Relaxed structures: Ir(001) on ZrSiO4(100) (zircon structure)

The metal film is strained to fit the substrate, and the learned potential PET-MAD placed it. DFT then relaxed the substrate's upper half and the film's two nearest planes, with the rest of the film rigid.

The substrate's slab alone (72 O, 18 Si and 18 Zr atoms), relaxed in r2SCAN+rVV10:
108
Lattice="5.9825 6.6074 0 -11.9649 6.6074 0 0 0 27.6907" pbc="T T F"
O -8.482 4.954 5.5
O -2.5 4.954 5.5
O 3.483 4.954 5.5
O -9.466 8.258 5.501
O -3.484 8.258 5.501
O 2.499 8.258 5.501
O -1.14 2.841 6.546
O -4.843 3.763 6.546
O 1.14 3.763 6.546
O -10.824 6.144 6.547
O -4.842 6.144 6.547
O 1.141 6.144 6.547
O -7.122 7.068 6.547
O -1.139 7.068 6.547
O 4.843 7.068 6.547
O -7.123 9.449 6.546
O -1.14 9.449 6.546
O -4.843 10.371 6.546
Si -2.278 1.65 6.563
Si -3.704 4.953 6.563
Si 2.279 4.953 6.563
Si -8.261 8.258 6.563
Si -2.278 8.258 6.563
Si -3.704 11.56 6.563
Zr 0.819 1.65 6.723
Zr -6.802 4.954 6.722
Zr -0.82 4.954 6.722
Zr -5.164 8.258 6.723
Zr 0.819 8.258 6.723
Zr -6.802 11.561 6.722
O -8.704 4.954 7.909
O -2.721 4.954 7.909
O 3.261 4.954 7.909
O -9.242 8.258 7.91
O -3.259 8.258 7.91
O 2.723 8.258 7.91
O 0.336 1.653 8.768
O -6.319 4.955 8.768
O -0.337 4.955 8.768
O -5.646 8.26 8.768
O 0.336 8.26 8.768
O -6.319 11.562 8.768
Si -0.748 1.652 9.986
O -1.819 2.87 9.986
O -4.164 3.737 9.986
O 1.819 3.737 9.986
Zr -8.226 4.955 9.986
Si -5.235 4.956 9.986
Zr -2.244 4.955 9.986
Si 0.748 4.956 9.986
Zr 3.739 4.956 9.986
O -10.146 6.174 9.986
O -4.164 6.174 9.986
O 1.819 6.174 9.986
O -7.801 7.041 9.986
O -1.819 7.041 9.986
O 4.164 7.041 9.986
Zr -9.722 8.259 9.986
Si -6.73 8.259 9.986
Zr -3.739 8.259 9.986
Si -0.748 8.259 9.986
Zr 2.243 8.259 9.986
O -7.801 9.478 9.986
O -1.819 9.478 9.986
O -4.164 10.345 9.986
Si -5.235 11.563 9.986
O 0.337 1.652 11.204
O -6.32 4.956 11.204
O -0.338 4.956 11.204
O -5.645 8.259 11.204
O 0.337 8.259 11.204
O -6.32 11.563 11.204
O -8.706 4.956 12.06
O -2.724 4.956 12.06
O 3.259 4.956 12.06
O -9.241 8.259 12.06
O -3.259 8.259 12.06
O 2.724 8.259 12.06
Zr 0.819 1.65 13.249
Zr -6.801 4.953 13.25
Zr -0.818 4.953 13.25
Zr -5.164 8.257 13.249
Zr 0.819 8.257 13.249
Zr -6.801 11.56 13.25
Si -2.278 1.65 13.406
O -1.14 2.841 13.423
O -4.843 3.764 13.422
O 1.139 3.764 13.422
Si -3.704 4.953 13.407
Si 2.279 4.953 13.407
O -10.824 6.144 13.424
O -4.841 6.144 13.424
O 1.141 6.144 13.424
O -7.123 7.067 13.425
O -1.14 7.067 13.425
O 4.842 7.067 13.425
Si -8.261 8.258 13.406
Si -2.278 8.258 13.406
O -7.122 9.448 13.423
O -1.14 9.448 13.423
O -4.843 10.371 13.422
Si -3.704 11.56 13.407
O -8.48 4.95 14.47
O -2.498 4.95 14.47
O 3.484 4.95 14.47
O -9.466 8.257 14.469
O -3.484 8.257 14.469
O 2.499 8.257 14.469

The strained film alone (64 Ir atoms), relaxed in r2SCAN+rVV10:
64
Lattice="5.9825 6.6074 0 -11.9649 6.6074 0 0 0 27.6907" pbc="T T F"
Ir 0.099 2.294 16.811
Ir -2.519 3.12 16.811
Ir -5.136 3.946 16.811
Ir -7.753 4.772 16.811
Ir 1.22 4.772 16.811
Ir -1.397 5.598 16.811
Ir -4.014 6.423 16.811
Ir 4.959 6.423 16.811
Ir -6.632 7.249 16.811
Ir 2.342 7.249 16.811
Ir -9.249 8.075 16.811
Ir -0.275 8.075 16.811
Ir -2.893 8.901 16.811
Ir -5.51 9.727 16.811
Ir -8.127 10.553 16.811
Ir -4.388 12.205 16.811
Ir -1.771 1.468 18.645
Ir 1.968 3.12 18.645
Ir -0.65 3.946 18.645
Ir -3.267 4.772 18.645
Ir -5.884 5.598 18.645
Ir 3.089 5.598 18.645
Ir -8.502 6.424 18.645
Ir 0.472 6.424 18.645
Ir -11.119 7.249 18.645
Ir -2.145 7.249 18.645
Ir -4.763 8.075 18.645
Ir -7.38 8.901 18.645
Ir 1.594 8.901 18.645
Ir -1.024 9.727 18.645
Ir -3.641 10.553 18.645
Ir -6.258 11.379 18.645
Ir 0.101 2.295 20.586
Ir -2.517 3.121 20.586
Ir -5.134 3.947 20.586
Ir -7.751 4.773 20.586
Ir 1.223 4.773 20.586
Ir -1.395 5.599 20.586
Ir -4.012 6.425 20.586
Ir 4.962 6.425 20.586
Ir -6.629 7.251 20.586
Ir 2.344 7.251 20.586
Ir -9.247 8.077 20.586
Ir -0.273 8.077 20.586
Ir -2.89 8.903 20.586
Ir -5.508 9.729 20.586
Ir -8.125 10.555 20.586
Ir -4.386 12.207 20.586
Ir -1.769 1.469 22.503
Ir 1.97 3.121 22.503
Ir -0.647 3.947 22.503
Ir -3.264 4.773 22.503
Ir -5.882 5.599 22.503
Ir 3.092 5.599 22.503
Ir -8.499 6.425 22.503
Ir 0.475 6.425 22.503
Ir -11.116 7.251 22.503
Ir -2.143 7.251 22.503
Ir -4.76 8.077 22.503
Ir -7.377 8.903 22.503
Ir 1.596 8.903 22.503
Ir -1.021 9.729 22.503
Ir -3.638 10.555 22.503
Ir -6.256 11.38 22.503
